Relaxed structures from a DFT study of one Re atom on free-standing monolayer 1T-HfS2 with two S vacancies, one in each face and as close as they can be

They can include metastable forms and reference structures, such as a clean host or a free molecule. Learned potentials proposed many of the starting structures, and made any amorphous part.

A slab (Hf16ReS30, net moment 3 μB), relaxed in r2SCAN+rVV10:
47
Lattice="14.5334 0 0 -7.2667 12.5863 0 0 0 17" pbc="T T F"
S -4.065 12.207 6.483
S 8.17 8.622 6.912
S 6.386 5.576 7.147
S 0.624 2.619 7.208
S 4.734 2.657 7.172
S -2.667 8.837 7.16
S 10.009 5.585 7.31
S -0.969 5.726 7.323
S 2.703 5.806 7.262
S -0.789 12.101 7.331
S 0.92 8.987 7.399
S 8.178 2.507 7.508
S 4.609 9.156 7.54
S 11.877 2.423 7.618
S 2.734 12.084 7.588
Hf -5.734 10.926 7.719
Hf 2.622 1.497 8.166
Hf 6.389 7.585 8.381
Hf 9.983 7.838 8.548
Hf -2.802 11.048 8.512
Hf 4.464 4.606 8.694
Hf 0.901 4.71 8.708
Hf -0.968 7.864 8.732
Hf 8.198 4.618 8.806
Hf 11.83 4.659 8.791
Hf 2.7 7.838 8.758
Hf 6.204 1.536 8.87
Hf 0.724 11.014 8.95
S 6.778 11.498 9.048
Hf -0.663 1.489 9.083
Hf 9.973 1.59 9.07
Hf 4.262 11.081 9.122
Re -5.571 12.362 9.782
S -4.696 9.955 9.875
S 2.687 3.532 9.972
S 4.643 6.803 10.032
S 8.085 6.904 10.025
S 4.117 0.482 10.058
S -2.791 6.829 10.137
S 6.281 3.678 10.221
S 0.903 6.79 10.157
S -1.111 9.934 10.187
S -0.8 3.655 10.312
S 8.021 0.506 10.377
S 9.964 3.76 10.35
S 2.637 9.876 10.419
S 11.767 0.572 10.517

A slab (Hf16ReS30, net moment 3 μB), relaxed in r2SCAN+rVV10:
47
Lattice="14.5334 0 0 -7.2667 12.5863 0 0 0 17" pbc="T T F"
S -4.172 12.121 6.637
S 8.13 8.685 6.705
S -2.601 8.806 6.853
S 9.947 5.65 7.035
S -0.72 12.123 6.999
S 4.53 2.653 7.12
S 1.001 8.902 7.073
S 8.149 2.648 7.17
S -0.854 5.579 7.173
S 2.65 5.675 7.22
S 6.29 5.814 7.158
S 4.539 9.095 7.23
S 11.706 2.581 7.303
S 2.858 12.132 7.25
S 0.573 2.138 7.665
Hf -6.001 10.916 7.765
Hf -2.581 10.939 8.224
Hf -4.504 7.857 8.25
Hf -0.838 7.791 8.412
Hf 2.771 1.355 8.475
Hf 6.315 1.589 8.549
Hf 6.417 7.951 8.489
Hf 0.919 11 8.514
Hf 4.492 4.684 8.633
Hf 8.095 4.78 8.595
Hf 11.692 4.83 8.598
Hf 2.775 7.805 8.564
Hf 9.806 1.64 8.739
Hf 0.88 4.586 8.792
Hf 4.423 11.059 8.848
Hf 13.108 1.872 9.15
Re 0.372 0.09 9.173
S -4.519 10.036 9.556
S 6.713 10.42 9.692
S -0.916 9.915 9.832
S 4.529 0.326 9.881
S -2.766 6.964 9.882
S 8.252 6.977 9.885
S 2.753 3.505 10.045
S 6.352 3.656 10.032
S 0.919 6.83 9.998
S 4.622 6.887 9.998
S 8.038 0.463 10.057
S 9.91 3.787 10.094
S 2.684 9.924 10.089
S -1.022 3.97 10.318
S 11.492 0.501 10.363

A slab (Hf16ReS30, net moment 3 μB), relaxed in r2SCAN+rVV10:
47
Lattice="14.5334 0 0 -7.2667 12.5863 0 0 0 17" pbc="T T F"
S 1.257 2.76 6.634
S 11.471 2.612 6.901
S -4.449 12.065 6.952
S -0.937 5.685 7.093
S 2.813 5.803 7.117
S 9.935 5.754 7.134
S -2.723 8.87 7.097
S 8.149 8.917 7.141
S -0.86 12.104 7.14
S 4.592 2.686 7.179
S 0.929 8.918 7.156
S 2.731 12.102 7.202
S 8.128 2.668 7.276
S 6.355 5.867 7.277
S 4.559 9.04 7.272
Hf -0.817 1.65 7.363
Hf 2.689 1.57 8.372
Hf 0.984 4.678 8.39
Hf -6.161 11.061 8.415
Hf 11.731 4.626 8.454
Hf -0.908 7.803 8.519
Hf -2.668 10.991 8.499
Hf -4.521 7.847 8.587
Hf 2.739 7.898 8.626
Hf 0.877 10.987 8.628
Hf 9.993 1.529 8.732
Hf 6.346 1.589 8.658
Hf 8.139 4.733 8.699
Hf 4.547 4.762 8.674
Hf 6.382 7.977 8.661
Hf 4.442 11.151 8.747
Re 13.826 0.309 9.437
S -0.781 2.917 9.46
S 4.396 0.517 9.922
S 2.624 3.566 9.93
S -2.7 6.711 9.948
S 0.883 6.675 9.929
S -0.947 9.901 9.985
S -4.531 10.047 9.968
S 6.502 10.431 9.981
S 8.106 0.494 10.09
S 6.333 3.691 10.139
S 10.053 3.712 10.059
S 4.546 6.881 10.094
S 8.191 6.909 10.088
S 2.667 9.955 10.117
S 11.542 0.47 10.366

A slab (Hf16ReS30, net moment 3 μB), relaxed in r2SCAN+rVV10:
47
Lattice="14.5334 0 0 -7.2667 12.5863 0 0 0 17" pbc="T T F"
S 11.734 2.619 6.938
S 9.97 5.771 6.949
S 8.122 8.874 6.938
S 0.889 2.6 7.006
S 8.165 2.618 7.047
S 4.569 2.653 6.999
S -0.905 5.784 6.971
S 2.76 5.815 7.021
S 6.337 5.784 7.047
S -2.723 8.932 6.971
S 0.956 8.957 7.04
S -4.583 12.078 7.006
S -0.863 12.091 7.021
S 4.56 9.034 7.132
S 2.824 12.04 7.132
Hf 2.833 1.65 8.319
Hf -0.985 1.749 8.405
Hf 0.92 4.761 8.414
Hf 11.767 4.759 8.4
Hf 9.992 7.833 8.4
Hf -0.902 7.884 8.379
Hf -6.258 10.88 8.404
Hf -2.697 11.024 8.414
Hf 6.415 1.583 8.511
Hf 10.023 1.59 8.494
Hf 8.158 4.724 8.455
Hf 4.566 4.786 8.512
Hf 2.738 7.878 8.5
Hf 6.376 7.907 8.493
Hf 0.912 11.041 8.5
Hf 4.489 10.997 8.739
S -2.728 6.831 9.846
S 4.464 0.532 9.853
S 2.68 3.622 9.853
S -0.908 3.708 9.866
S 6.361 3.687 9.932
S 10 3.731 9.881
S 0.88 6.82 9.871
S 8.218 6.817 9.881
S -4.522 9.968 9.866
S -0.933 9.96 9.871
Re 6.593 12.212 9.922
S 8.157 0.528 9.96
S 11.744 0.692 10.045
S 4.523 6.822 9.959
S 6.458 9.847 10.045
S 2.683 9.954 10.062

A slab (Hf16ReS30, net moment 3 μB), relaxed in r2SCAN+rVV10:
47
Lattice="14.5334 0 0 -7.2667 12.5863 0 0 0 17" pbc="T T F"
S 1.079 2.884 6.638
S 11.6 2.871 6.682
S 4.592 2.638 6.911
S -0.974 5.898 6.905
S 2.841 5.857 6.942
S 8.153 2.621 7.002
S 0.919 8.914 6.968
S -1.014 12.029 7.003
S 2.851 11.956 6.954
S 9.879 5.88 7.118
S 4.713 8.828 7.118
S -2.907 8.929 7.116
S 6.399 5.753 7.167
S -5.12 11.984 7.307
S 8.097 8.932 7.444
Re 6.996 12.308 7.825
Hf -0.915 2.171 7.851
Hf 10.116 1.531 8.208
Hf 2.741 1.7 8.151
Hf 0.937 4.916 8.26
Hf 6.382 1.5 8.437
Hf -2.769 4.877 8.402
Hf -0.926 7.967 8.404
Hf 0.96 11.039 8.366
Hf 4.541 4.705 8.485
Hf 2.727 7.914 8.451
Hf 4.703 10.865 8.526
Hf -2.832 11.006 8.512
Hf 8.199 4.622 8.587
Hf 6.344 7.706 8.773
Hf 9.975 7.83 8.751
Hf 8.074 10.658 9.234
S 12.389 0.575 9.334
S 2.592 3.592 9.749
S -0.827 3.741 9.696
S 8.288 0.543 9.78
S 4.381 0.618 9.77
S 10.122 3.531 9.827
S 0.893 6.854 9.829
S -0.918 10.047 9.842
S 6.317 3.586 9.927
S 2.698 9.991 9.88
S 4.389 6.687 10
S -2.605 6.798 9.965
S 8.201 6.657 10.146
S -4.325 9.89 10.295
S 6.117 9.675 10.362

A slab (Hf16ReS30, net moment 5 μB), relaxed in r2SCAN+rVV10:
47
Lattice="14.5334 0 0 -7.2667 12.5863 0 0 0 17" pbc="T T F"
Re 6.222 11.986 6.873
S 4.732 2.736 6.997
S 11.688 2.651 7.085
S -0.926 5.763 7.148
S 8.137 8.802 7.086
S -2.742 8.908 7.149
S 0.895 2.54 7.154
S 8.202 2.642 7.218
S 2.75 5.786 7.177
S 6.386 5.787 7.218
S 9.984 5.768 7.206
S 0.928 8.93 7.157
S 4.582 8.935 7.215
S -4.622 12.096 7.154
S -0.884 12.08 7.178
S 2.759 12.092 7.215
Hf 2.991 1.73 8.224
Hf 13.425 1.514 8.355
Hf 8.021 10.874 8.355
Hf 6.452 1.554 8.626
Hf 0.898 4.707 8.558
Hf 4.569 4.816 8.626
Hf -0.886 7.883 8.579
Hf 2.746 7.948 8.626
Hf -2.744 11.016 8.558
Hf 0.987 10.995 8.627
Hf 9.99 1.551 8.677
Hf -2.71 4.735 8.65
Hf 8.202 4.739 8.687
Hf -4.524 7.877 8.651
Hf 6.334 7.882 8.677
Hf 4.727 11.124 8.694
S 4.443 0.596 9.919
S 2.735 3.554 9.918
S -0.898 3.58 9.951
S -2.703 6.833 10.047
S 0.901 6.781 9.999
S -4.618 10.024 9.952
S -0.947 9.981 9.999
S 8.167 0.517 10.1
S 11.852 0.636 10.127
S 6.34 3.664 10.054
S 10.014 3.685 10.091
S 4.528 6.819 10.099
S 8.195 6.835 10.091
S 2.687 9.946 10.095
S 6.474 9.951 10.127
